Relaxed crystal structures

Rb2UPoO6 (Fm-3m), relaxed in r2SCAN:
{"group": "Fm-3m", "cell": {"a": 8.671}, "sites": [["Rb", "8c", 0.25, 0.25, 0.25], ["U", "4a", 0, 0, 0], ["Po", "4b", 0.5, 0.5, 0.5], ["O", "24e", 0.2411, 0, 0]]}

Ba3UO6 (R-3), relaxed in r2SCAN:
{"group": "R-3", "cell": {"a": 6.512, "c": 15.242}, "sites": [["U", "3a", 0, 0, 0], ["Ba", "3b", 0, 0, 0.5], ["Ba", "6c", 0, 0, 0.2389], ["O", "18f", 0.2378, 0.2788, 0.0803]]}

Rb2ThUO6 (P4/mmm), relaxed in r2SCAN:
{"group": "P4/mmm", "cell": {"a": 4.436, "c": 8.9}, "sites": [["U", "1a", 0, 0, 0], ["Th", "1b", 0, 0, 0.5], ["Rb", "2h", 0.5, 0.5, 0.2527], ["O", "2f", 0, 0.5, 0], ["O", "2e", 0, 0.5, 0.5], ["O", "2g", 0, 0, 0.2179]]}
